Relaxed point defects in Cu2AlBSe4 (I-4)

Each is one defect in a periodic cell, named by the atoms that it adds and removes. Nearby atoms may have rearranged, and its site needn't be the most stable one. Unless it was free, the lattice is the bulk crystal's, which may come from another functional.

Al in place of one Cu atom (Al7B6Cu11Se24, charge +1, atomic moments summing to 0.4 μB), loosely relaxed in r2SCAN:
48
Lattice="2.712 -8.136 -5.2218 2.712 8.136 -5.2218 8.136 -2.712 5.2218" pbc="T T T"
Cu 5.431 -2.658 -7.893
Se 9.229 -1.232 -6.71
Se 3.918 -1.269 -6.591
Se 6.935 1.224 -6.601
Se 3.94 4.15 -6.632
Al 5.484 -5.381 -5.195
Cu 2.71 -2.763 -5.203
Cu 8.113 -2.716 -5.204
Al 5.429 -0.02 -5.201
Cu 2.713 2.682 -5.213
Cu 8.146 2.702 -5.155
Se 4.088 7.038 -3.951
Se 9.713 1.403 -3.896
Se 6.64 -6.927 -3.812
Se 4.224 -3.925 -3.801
Se 9.637 -3.902 -3.799
Se 6.64 -1.514 -3.779
Se 4.223 1.504 -3.811
Se 6.642 3.963 -3.78
Se 12.054 -1.472 -3.605
Cu 8.17 0.001 -2.651
B 5.352 -8.081 -2.644
Cu 8.135 -5.415 -2.625
B 5.436 -2.722 -2.582
Cu 2.755 -0.045 -2.642
B 5.433 2.729 -2.612
Cu 2.805 -5.393 -2.534
B 10.837 -2.761 -2.492
Se 1.266 1.523 -1.464
Se 9.634 3.798 -1.475
Se 9.665 -6.918 -1.448
Se 6.619 -3.959 -1.4
Se 4.23 -1.501 -1.401
Se 9.625 -1.52 -1.372
Se 6.625 1.484 -1.438
Se 4.212 3.961 -1.449
Al 10.481 -10.604 -0.247
Al 8.216 -8.319 -0.158
Al 8.118 -2.751 0.015
Al 2.701 -2.711 -0.018
Cu 5.435 -0.001 -0.002
Al 8.073 2.679 0.03
Se 9.366 -4.25 1.417
Se 6.943 -1.197 1.404
Se 9.374 1.221 1.391
B 8.218 -5.558 2.538
B 8.148 0.043 2.566
Cu 5.518 -2.607 2.737

B in place of one Se atom (Al6B7Cu12Se23, charge +1), loosely relaxed in r2SCAN:
48
Lattice="2.712 -8.136 -5.2218 2.712 8.136 -5.2218 8.136 -2.712 5.2218" pbc="T T T"
Cu 5.453 -2.707 -7.803
Se 9.339 -1.24 -6.665
Se 6.986 1.228 -6.695
Se 3.895 -1.239 -6.62
Se 3.919 4.211 -6.618
Al 5.443 0.024 -5.279
Al 5.461 -5.427 -5.23
Cu 13.478 -2.766 -5.206
Cu 2.691 -2.712 -5.164
Cu 8.086 -2.692 -5.22
Al 10.778 -0.014 -5.193
Se 6.743 -6.969 -3.919
Se 9.607 -3.96 -3.859
Se 4.216 1.513 -3.857
Se 6.677 3.929 -3.879
Se 4.255 -3.893 -3.798
Se 12.024 -1.51 -3.793
Se 6.68 -1.433 -3.761
Se 4.219 6.917 -3.82
Se 9.511 1.457 -3.691
B 5.478 -8.147 -2.662
B 5.532 2.674 -2.667
Cu 8.154 -5.467 -2.648
Cu 2.702 -5.415 -2.617
B 10.834 -2.751 -2.626
B 5.467 -2.678 -2.583
Cu 2.757 -0.013 -2.609
B 10.771 2.691 -2.54
Cu 7.827 0.209 -2.24
B 6.447 1.616 -1.746
Se 6.665 -3.945 -1.429
Se 9.6 -1.506 -1.425
Se 4.354 -1.398 -1.368
Se 1.191 1.439 -1.371
Se 4.283 3.888 -1.433
Se 9.627 -6.928 -1.348
Se 9.506 3.832 -1.348
Cu 6.058 0.316 -0.296
Cu 5.484 -5.443 -0.026
Al 2.754 -2.673 -0.022
Al 8.142 -2.742 0.026
Cu 10.787 -0.001 -0.004
Al 7.933 2.427 -0.033
Se 6.931 -1.193 1.424
Se 9.299 -4.24 1.491
Se 9.342 1.19 1.494
Cu 5.445 -2.73 2.577
B 8.147 -0.029 2.68

B in place of one Se atom (Al6B7Cu12Se23, charge -1), loosely relaxed in r2SCAN:
48
Lattice="2.712 -8.136 -5.2218 2.712 8.136 -5.2218 8.136 -2.712 5.2218" pbc="T T T"
Cu 5.399 -2.723 -7.846
Cu 5.411 2.708 -7.828
Se 6.968 1.201 -6.676
Se 3.891 -1.221 -6.631
Se 9.344 -1.236 -6.649
Se 3.886 4.186 -6.611
Al 5.46 -5.436 -5.262
Cu 2.713 -8.111 -5.204
Cu 2.703 -2.729 -5.199
Cu 8.089 -2.705 -5.215
Al 5.411 0.009 -5.234
Al 10.765 0.013 -5.17
Cu 8.169 2.677 -5.221
Se 6.731 -6.996 -3.957
Se 4.221 -3.959 -3.821
Se 9.619 -3.902 -3.821
Se 6.625 -1.484 -3.793
Se 12.027 -1.491 -3.793
Se 4.218 1.523 -3.847
Se 6.653 3.906 -3.826
Se 4.221 6.915 -3.826
Se 9.495 1.448 -3.652
B 5.475 -8.157 -2.661
Cu 8.123 -5.456 -2.691
Cu 2.753 -0.01 -2.653
B 5.415 -2.726 -2.624
B 10.808 -2.711 -2.592
Cu 8.154 5.382 -2.628
B 5.545 2.638 -2.535
B 10.79 2.711 -2.547
Cu 7.716 0.207 -2.147
B 6.542 1.778 -1.5
Se 9.592 -6.924 -1.379
Se 6.633 -3.969 -1.439
Se 4.256 -1.505 -1.409
Se 9.589 -1.49 -1.403
Se 1.199 1.486 -1.437
Se 4.232 3.92 -1.434
Se 9.63 3.921 -1.352
Cu 5.961 0.145 -0.433
Al 7.904 2.63 -0.151
Al 2.729 -2.738 -0.016
Al 8.12 -2.741 0.006
Cu 10.769 0.001 0.058
Se 9.307 -4.258 1.435
Se 6.897 -1.218 1.404
Se 9.256 1.256 1.414
B 8.116 0.002 2.611

B in place of one Se atom (Al6B7Cu12Se23, charge -3), loosely relaxed in r2SCAN:
48
Lattice="2.712 -8.136 -5.2218 2.712 8.136 -5.2218 8.136 -2.712 5.2218" pbc="T T T"
Cu 5.396 -2.733 -7.843
B 8.13 0.01 -7.819
Cu 5.411 2.715 -7.823
Se 3.905 -1.213 -6.645
Se 9.325 -1.222 -6.603
Se 6.91 1.211 -6.611
Se 3.915 4.231 -6.636
Al 5.52 -5.436 -5.208
Cu 8.107 -2.759 -5.168
Cu 2.717 -2.729 -5.207
Al 5.377 0.004 -5.185
Cu 8.135 2.72 -5.187
Se 6.684 -7.026 -3.859
Se 9.705 -3.96 -3.872
Se 4.232 -3.944 -3.801
Se 6.637 -1.475 -3.787
Se 12.057 -1.491 -3.814
Se 4.18 1.533 -3.849
Se 9.617 1.487 -3.766
Se 6.608 3.925 -3.808
Se 4.211 6.916 -3.805
Cu 8.151 -5.441 -2.739
B 5.424 -2.69 -2.602
B 10.81 -2.717 -2.626
Cu 2.776 -0.012 -2.637
Cu 8.129 5.364 -2.597
B 5.52 2.564 -2.453
Cu 7.834 0.259 -2.157
Se 9.602 -1.476 -1.462
B 6.487 1.637 -1.542
Se 9.66 -6.936 -1.422
Se 6.643 -3.952 -1.434
Se 4.287 -1.451 -1.376
Se 1.255 1.489 -1.395
Se 4.197 3.942 -1.432
Se 9.636 3.89 -1.365
Cu 6.087 0.192 -0.269
Al 7.85 2.371 -0.277
Al 8.124 -8.095 0.006
Al 2.762 -2.702 -0.014
Al 8.134 -2.689 -0.022
Cu 0.007 -0.01 -0.009
Cu 10.798 0.002 -0.009
Se 9.356 -4.199 1.408
Se 9.304 1.224 1.393
Se 6.926 -1.239 1.451
B 8.111 -5.384 2.625
B 8.195 -0.021 2.609

B in place of one Se atom (Al6B7Cu12Se23, charge -2, atomic moments summing to 0.6 μB), loosely relaxed in r2SCAN:
48
Lattice="2.712 -8.136 -5.2218 2.712 8.136 -5.2218 8.136 -2.712 5.2218" pbc="T T T"
Cu 5.408 -2.74 -7.831
Cu 5.411 2.711 -7.817
Se 3.904 -1.221 -6.638
Se 9.334 -1.226 -6.619
Se 6.935 1.203 -6.626
Se 3.906 4.218 -6.618
Al 5.485 -5.429 -5.222
Cu 2.709 -2.727 -5.201
Cu 8.11 -2.745 -5.198
Al 5.394 -0.002 -5.201
Al 10.811 0.018 -5.192
Cu 8.149 2.705 -5.198
Cu 2.71 8.129 -5.217
Se 6.679 -7.01 -3.887
Se 4.222 -3.944 -3.8
Se 9.664 -3.935 -3.838
Se 6.639 -1.493 -3.803
Se 12.049 -1.498 -3.799
Se 4.202 1.525 -3.844
Se 6.628 3.92 -3.81
Se 4.212 6.914 -3.807
Se 9.576 1.469 -3.724
Cu 8.128 -5.449 -2.709
B 5.44 -8.135 -2.619
B 5.428 -2.704 -2.611
B 10.815 -2.717 -2.601
Cu 2.774 -0.008 -2.622
B 10.814 2.735 -2.573
Cu 8.14 5.382 -2.608
B 5.544 2.601 -2.504
Cu 7.824 0.248 -2.235
B 6.556 1.709 -1.549
Se 9.625 -6.929 -1.397
Se 6.64 -3.959 -1.431
Se 4.302 -1.464 -1.377
Se 9.603 -1.48 -1.442
Se 1.227 1.489 -1.401
Se 4.217 3.92 -1.429
Se 9.622 3.896 -1.36
Cu 6.165 0.102 -0.421
Al 7.865 2.506 -0.196
Al 2.755 -2.705 -0.01
Al 8.136 -2.709 -0.011
Cu 10.791 -0.002 0.021
Se 9.34 -4.218 1.427
Se 6.926 -1.227 1.435
Se 9.288 1.237 1.405
B 8.166 -0.004 2.62

B in place of one Cu atom (Al6B7Cu11Se24, charge +2), loosely relaxed in r2SCAN:
48
Lattice="2.712 -8.136 -5.2218 2.712 8.136 -5.2218 8.136 -2.712 5.2218" pbc="T T T"
Cu 5.399 -2.744 -7.894
Se 3.949 -1.262 -6.653
Se 9.23 -1.211 -6.679
Se 3.922 4.173 -6.666
Se 6.883 1.287 -6.633
Al 5.417 -5.427 -5.159
Cu 2.717 -2.727 -5.233
Cu 8.084 -2.741 -5.229
Al 5.419 -0.006 -5.213
Cu 2.732 2.664 -5.224
Se 12.191 -1.604 -3.975
Se 4.03 7.022 -3.95
Se 6.645 -6.933 -3.806
Se 4.213 -3.894 -3.809
Se 9.634 -3.932 -3.832
Se 6.65 -1.495 -3.803
Se 4.211 1.491 -3.777
Se 9.667 1.55 -3.785
Se 6.61 3.957 -3.774
Cu 2.696 -5.427 -2.703
B 5.356 -8.025 -2.618
Cu 8.13 -5.409 -2.616
B 10.896 -2.809 -2.636
B 5.447 -2.695 -2.601
Cu 2.721 -0.005 -2.581
Cu 8.158 0.002 -2.644
B 5.421 2.714 -2.584
Cu 8.116 5.438 -2.576
Se 9.728 -1.496 -1.504
Se 9.637 -6.922 -1.431
Se 6.637 -3.929 -1.419
Se 4.251 -1.474 -1.398
Se 6.677 1.514 -1.411
Se 4.164 3.906 -1.427
Se 1.108 1.323 -1.281
Se 9.739 4.061 -1.274
Al 8.078 -8.106 -0.087
Al 2.719 -2.718 -0.067
Al 8.19 -2.707 -0.067
Cu 5.421 -5.39 0.024
Cu 5.475 0.02 0.009
Al 8.154 2.657 0.091
Se 9.403 -4.187 1.398
Se 6.906 -1.274 1.399
Se 9.349 1.083 1.46
B 8.241 -5.372 2.617
B 8.035 -0.081 2.634
B 8.131 -2.714 5.216

B in place of one Cu atom (Al6B7Cu11Se24, charge +1, atomic moments summing to 0.6 μB), loosely relaxed in r2SCAN:
48
Lattice="2.712 -8.136 -5.2218 2.712 8.136 -5.2218 8.136 -2.712 5.2218" pbc="T T T"
Cu 5.415 -2.735 -7.897
Se 3.931 -1.237 -6.674
Se 9.28 -1.219 -6.653
Se 6.904 1.249 -6.662
Se 3.933 4.176 -6.66
Al 5.412 -5.438 -5.196
Cu 8.093 -2.73 -5.229
Al 5.419 -0.003 -5.237
Al 10.775 0.039 -5.241
Cu 2.729 2.685 -5.217
Se 12.076 -1.557 -3.951
Se 4.16 6.923 -3.918
Se 6.633 -6.941 -3.814
Se 4.214 -3.908 -3.822
Se 9.619 -3.925 -3.817
Se 6.641 -1.49 -3.811
Se 4.223 1.494 -3.789
Se 9.634 1.571 -3.769
Se 6.662 3.924 -3.766
Cu 2.681 -5.45 -2.71
B 5.383 -8.103 -2.63
Cu 8.126 -5.427 -2.613
B 5.441 -2.701 -2.611
B 10.857 -2.744 -2.635
Cu 2.705 0.007 -2.589
Cu 8.146 0.008 -2.627
B 5.436 2.708 -2.586
Cu 8.144 5.432 -2.563
Se 9.68 -1.488 -1.453
Se 9.624 -6.925 -1.417
Se 6.635 -3.929 -1.424
Se 4.235 -1.492 -1.416
Se 6.666 1.512 -1.397
Se 4.182 3.909 -1.428
Se 1.109 1.387 -1.33
Se 9.763 4.041 -1.285
Cu 5.422 -5.415 -0.007
Cu 10.861 -5.433 -0.028
Al 2.754 -2.76 -0.03
Al 8.162 -2.707 -0.034
B 0.03 -0.004 0.012
Cu 5.44 0.009 -0.008
Al 8.157 2.703 0.063
Se 9.394 -4.199 1.396
Se 6.895 -1.244 1.401
Se 9.338 1.133 1.436
B 8.22 -5.378 2.622
B 8.059 -0.046 2.622

One Cu vacancy (Al16B16Cu31Se64, charge -1), relaxed in r2SCAN:
127
Lattice="0 -10.848 -10.4437 -10.848 0 -10.4437 10.848 0 -10.4437" pbc="T T T"
Se 1.482 -9.628 -27.601
Al 0.039 -10.837 -26.16
Cu 2.676 -8.182 -26.149
Se -1.212 -9.351 -24.724
Se 4.2 -9.34 -24.705
Se 1.209 -6.927 -24.726
Cu -8.144 -10.842 -23.466
Cu -2.707 -10.845 -23.503
B -0.001 -8.138 -23.533
Cu -2.713 -5.427 -23.498
Cu 2.699 -5.431 -23.503
Se -4.217 -9.354 -22.312
Se 1.201 -9.348 -22.316
Se 6.622 -9.35 -22.296
Se -1.202 -6.927 -22.317
Se 4.215 -6.922 -22.311
Se 1.205 -3.93 -22.309
Cu -5.426 -10.846 -20.888
Al -2.712 -8.135 -20.898
Al 2.709 -8.14 -20.897
Cu -0.002 -5.43 -20.891
Cu 5.42 -5.432 -20.885
Al 2.702 -2.712 -20.883
Cu 10.806 -10.816 -20.838
Al 8.147 -8.181 -20.839
Se -6.918 -9.648 -19.477
Se -1.495 -9.639 -19.477
Se 3.928 -9.637 -19.472
Se -3.931 -6.639 -19.472
Se 1.492 -6.637 -19.474
Se 6.914 -6.63 -19.476
Se -1.498 -4.22 -19.478
Se 3.924 -4.222 -19.476
Se 1.497 -1.21 -19.475
Se 9.354 -9.624 -19.397
Cu -5.436 -8.142 -18.259
Cu -0.003 -8.137 -18.261
Cu 5.431 -8.133 -18.257
B -2.713 -5.427 -18.282
B 2.71 -5.427 -18.278
B 8.134 -5.426 -18.255
Cu -5.428 -2.715 -18.262
Cu -0.004 -2.706 -18.264
Cu 5.422 -2.714 -18.267
B 2.712 -0.002 -18.253
Se 9.366 -6.648 -17.162
Se -3.915 -9.639 -17.077
Se 1.506 -9.636 -17.078
Se 6.933 -9.64 -17.076
Se -6.934 -6.637 -17.076
Se -1.511 -6.642 -17.076
Se 3.91 -6.638 -17.072
Se -3.912 -4.217 -17.075
Se 1.504 -4.215 -17.079
Se 6.916 -4.197 -17.082
Se -1.518 -1.223 -17.076
Se 3.93 -1.233 -17.081
Al 5.425 -10.843 -15.673
Cu -2.714 -8.142 -15.654
Cu 2.705 -8.138 -15.652
Cu 8.171 -8.094 -15.707
Al -5.428 -5.435 -15.672
Al -0.001 -5.429 -15.658
Al 5.43 -5.421 -15.664
Al 10.805 -5.44 -15.717
Cu -8.14 -2.714 -15.656
Cu -2.713 -2.718 -15.656
Cu 2.711 -2.717 -15.658
Cu 8.132 -2.713 -15.66
Al 5.415 -0.008 -15.666
Se 6.646 -6.939 -14.264
Se -6.639 -3.924 -14.252
Se 9.633 -3.92 -14.257
Se -4.214 -1.508 -14.253
Se 1.211 -1.508 -14.257
Se 4.202 -9.351 -14.245
Se -1.216 -9.346 -14.238
Se -4.205 -6.928 -14.244
Se 1.211 -6.932 -14.237
Se -1.222 -3.929 -14.241
Se 4.204 -3.929 -14.243
Se 6.641 -1.501 -14.245
B -5.426 -8.141 -13.06
B 5.424 -8.135 -13.061
B -5.426 -2.714 -13.057
B 0.001 -2.714 -13.056
B 5.423 -2.714 -13.059
Cu 2.708 0 -13.053
B -0.003 -8.139 -13.029
Cu -2.712 -5.435 -13.019
Cu 2.707 -5.427 -13.026
Cu 8.134 -0.001 -13.027
Se 4.223 -6.928 -11.853
Se -4.226 -3.925 -11.853
Se 6.632 -3.93 -11.867
Se -6.628 -1.504 -11.856
Se -1.209 -1.497 -11.865
Se 4.215 -1.499 -11.866
Se 1.205 -9.345 -11.829
Se -1.208 -6.932 -11.828
Se 1.193 -3.933 -11.845
Se 9.652 -1.494 -11.847
Al 2.695 -8.096 -10.396
Cu 0.037 -5.462 -10.394
Cu 5.426 -5.424 -10.445
Al -2.708 -2.717 -10.439
Al 2.716 -2.721 -10.447
Al 8.13 -2.708 -10.449
Cu 0.001 0.001 -10.448
Cu 5.42 -0.005 -10.441
Se -1.5 -4.219 -9.033
Se 3.945 -4.202 -9.03
Se -3.929 -1.206 -9.034
Se 1.496 -1.208 -9.034
Se 6.899 -1.231 -9.029
Se 1.489 -6.655 -8.95
B 2.712 -5.423 -7.86
B 8.132 -0.007 -7.86
Cu 0 -2.722 -7.821
B -2.712 -0.001 -7.838
B 2.711 0 -7.838
Se 1.516 -4.206 -6.631
Se -1.508 -1.215 -6.638
Se 3.909 -1.212 -6.631
Al -0.004 -0.001 -5.216
Se 1.217 -1.5 -3.799
B -0.004 -2.713 -2.614
